Relaxed point defects in TaNb3C4 (Cmmm)

Each is one defect in a periodic cell, named by the atoms that it adds and removes. Nearby atoms may have rearranged, and its site needn't be the most stable one. Unless it was free, the lattice is the bulk crystal's, which may come from another functional.

S in place of one Ta atom (C36Nb27STa8), relaxed in r2SCAN:
72
Lattice="0 8.9537 -3.1667 0 0 -9.5 -9.4959 4.4769 0" pbc="T T T"
Nb -1.56 6.751 -11.106
C -1.586 8.948 -11.061
C -7.896 8.955 -11.082
C -4.761 8.957 -11.079
Nb -7.942 11.129 -11.116
C -3.156 2.243 -9.499
Nb -6.225 4.47 -9.499
Ta -3.145 4.478 -9.505
S -9.07 4.775 -9.497
C -9.464 6.526 -9.498
C -6.336 6.732 -9.501
C -3.159 6.703 -9.498
C 0 6.714 -9.503
Ta -0.051 8.942 -9.482
Nb -9.492 8.988 -9.494
Ta -6.336 8.974 -9.497
Nb -3.188 8.951 -9.467
C -6.339 11.197 -9.503
C -8.036 4.497 -8.052
Nb -1.626 2.191 -7.888
Nb -4.755 2.262 -7.92
C -4.713 4.481 -7.905
C -1.594 4.468 -7.919
Nb -4.76 6.695 -7.921
Nb -1.579 6.724 -7.91
Nb -7.868 6.781 -7.857
C -1.59 8.947 -7.915
C -7.9 8.972 -7.922
C -4.792 8.954 -7.916
Nb -7.913 11.194 -7.908
Nb -3.178 8.954 -6.37
C -3.175 2.249 -6.323
C -0.003 2.22 -6.335
Nb -6.314 4.483 -6.318
Ta -3.162 4.484 -6.346
Nb 0.001 4.473 -6.335
C -6.321 6.737 -6.321
C -3.166 6.706 -6.328
C -0.002 6.727 -6.325
Ta -6.345 8.97 -6.336
Ta -0.04 8.952 -6.349
C -6.337 11.194 -6.326
C -7.925 4.474 -4.751
C -4.747 4.48 -4.75
Nb -4.777 6.72 -4.755
C -1.594 8.947 -4.773
C -4.762 8.959 -4.752
Nb -1.578 2.222 -4.749
Nb -4.731 2.252 -4.748
C -1.602 4.471 -4.746
Nb -7.91 6.715 -4.746
Nb -1.556 6.748 -4.723
C -7.898 8.943 -4.744
Nb -7.944 11.148 -4.728
C -3.176 2.247 -3.174
C -0.002 2.208 -3.164
Nb -6.308 4.482 -3.177
C -6.318 6.734 -3.173
C -3.159 6.705 -3.17
C -0.004 6.694 -3.167
Nb -9.491 8.907 -3.165
Nb -3.122 8.948 -3.157
Ta -6.323 8.956 -3.164
C -6.333 11.18 -3.169
Ta -3.161 4.476 -3.147
Nb -1.617 2.188 -1.614
Nb -4.746 2.254 -1.575
C -4.714 4.478 -1.591
C -1.59 4.466 -1.58
Nb -4.744 6.702 -1.581
Nb -7.864 6.79 -1.63
C -8.038 4.495 -1.443

S in place of one Nb atom (C36Nb26STa9), relaxed in r2SCAN:
72
Lattice="0 8.9537 -3.1667 0 0 -9.5 -9.4959 4.4769 0" pbc="T T T"
Nb -1.583 6.711 -11.057
C -7.895 8.938 -11.08
C -4.756 8.956 -11.09
C -1.56 8.957 -11.086
Nb -7.903 11.153 -11.087
C -0.018 2.224 -9.514
C -3.16 2.254 -9.502
Nb -6.348 4.432 -9.481
Nb -0.029 4.442 -9.534
Ta -9.473 4.504 -9.476
Ta -3.166 4.481 -9.494
C -3.152 6.702 -9.512
Nb -3.156 8.947 -9.497
Ta -6.283 9.025 -9.542
C -9.486 11.197 -9.497
C -6.336 11.181 -9.498
C -6.448 6.746 -9.347
Nb -4.748 2.238 -7.911
Nb -1.534 2.238 -7.907
C -7.932 4.456 -7.917
C -4.73 4.478 -7.918
C -1.592 4.47 -7.916
Nb -4.634 6.719 -7.917
Nb -1.577 6.716 -7.921
S -7.496 6.995 -7.915
C -7.865 8.762 -7.915
C -4.769 8.96 -7.917
C -1.558 8.955 -7.916
Nb -7.908 11.229 -7.912
C -6.446 6.748 -6.481
Nb -6.346 4.414 -6.362
Ta -9.476 4.503 -6.354
C -0.011 2.223 -6.319
C -3.158 2.255 -6.33
Nb -0.038 4.445 -6.3
Ta -3.174 4.489 -6.336
C -3.152 6.706 -6.318
Nb -3.171 8.939 -6.336
Ta -6.286 9.017 -6.281
C -9.491 11.198 -6.337
C -6.338 11.194 -6.339
C -7.931 4.461 -4.753
C -4.737 4.493 -4.751
Nb -1.581 6.718 -4.767
C -7.896 8.95 -4.751
Nb -1.598 2.238 -4.723
Nb -4.761 2.259 -4.748
C -1.611 4.474 -4.74
Nb -7.968 6.706 -4.723
Nb -4.732 6.719 -4.735
C -4.758 8.96 -4.739
C -1.566 8.957 -4.742
Nb -7.907 11.193 -4.749
Ta -0.004 0.002 -3.16
C -0.027 2.217 -3.165
C -3.192 2.251 -3.165
Nb -6.328 4.48 -3.158
Ta -3.156 4.483 -3.165
C -6.321 6.725 -3.168
C -3.189 6.704 -3.167
C -0.002 6.724 -3.163
Nb -9.486 8.941 -3.165
Ta -6.332 8.951 -3.164
Nb -3.19 8.964 -3.17
C -6.335 11.169 -3.16
Nb -1.584 2.241 -1.616
Nb -4.772 2.254 -1.587
C -7.933 4.475 -1.576
C -4.735 4.491 -1.578
C -1.612 4.472 -1.59
Nb -7.956 6.716 -1.607
Nb -4.726 6.72 -1.593

S in place of one C atom (C35Nb27STa9), relaxed in r2SCAN:
72
Lattice="0 8.9537 -3.1667 0 0 -9.5 -9.4959 4.4769 0" pbc="T T T"
Nb -4.741 6.71 -11.075
Nb -1.58 6.712 -11.073
C -7.89 8.946 -11.08
C -4.765 8.954 -11.083
C -1.566 8.957 -11.089
Nb -7.915 11.187 -11.087
C -3.172 2.249 -9.5
S -0.001 2.237 -9.501
Nb -6.341 4.498 -9.505
Ta -3.155 4.456 -9.496
Nb -0.002 4.694 -9.493
C -6.323 6.73 -9.5
C -3.165 6.707 -9.497
Ta -6.351 8.94 -9.498
Ta -0.002 8.941 -9.512
Nb -3.181 8.966 -9.5
C -6.337 11.182 -9.5
C -9.489 11.27 -9.5
Nb -4.754 2.245 -7.921
C -7.93 4.479 -7.923
C -4.731 4.48 -7.916
C -1.605 4.48 -7.916
Nb -4.747 6.704 -7.929
Nb -1.56 6.726 -7.91
C -7.892 8.957 -7.917
C -4.772 8.95 -7.916
C -1.567 8.953 -7.915
Nb -7.93 11.202 -7.904
Nb -1.745 2.237 -7.777
Nb -7.751 6.714 -7.779
Nb 0.001 4.467 -6.356
C -0.001 2.23 -6.332
C -3.216 2.256 -6.295
Nb -6.328 4.483 -6.331
Ta -3.173 4.48 -6.333
C -6.28 6.734 -6.295
C -3.159 6.703 -6.337
C 0 6.727 -6.335
Ta -6.324 8.959 -6.332
Nb -3.165 8.958 -6.331
C -6.338 11.181 -6.332
Nb -4.701 2.232 -4.75
Nb -1.595 2.236 -4.752
C -4.731 4.479 -4.75
C -1.605 4.476 -4.752
Nb -7.903 6.718 -4.752
Nb -4.794 6.722 -4.75
Nb -1.565 6.701 -4.765
C -7.89 8.953 -4.751
C -4.759 8.96 -4.752
Nb -7.937 11.173 -4.76
C -7.93 4.478 -4.747
C -1.563 8.944 -4.748
Ta -0.001 0.008 -3.152
C -3.217 2.256 -3.206
Nb -6.328 4.483 -3.165
Ta -3.173 4.482 -3.17
C -9.495 6.694 -3.168
C -6.28 6.733 -3.206
C -3.159 6.7 -3.166
C -0.007 6.659 -3.165
Ta -6.311 8.952 -3.169
Nb -3.142 8.971 -3.17
C -6.332 11.176 -3.168
Ta -9.494 13.218 -3.173
Nb -9.494 8.964 -3.148
Nb -1.748 2.222 -1.722
Nb -7.746 6.702 -1.719
Nb -4.754 2.25 -1.573
C -7.932 4.466 -1.582
C -4.729 4.476 -1.585
C -1.607 4.47 -1.58
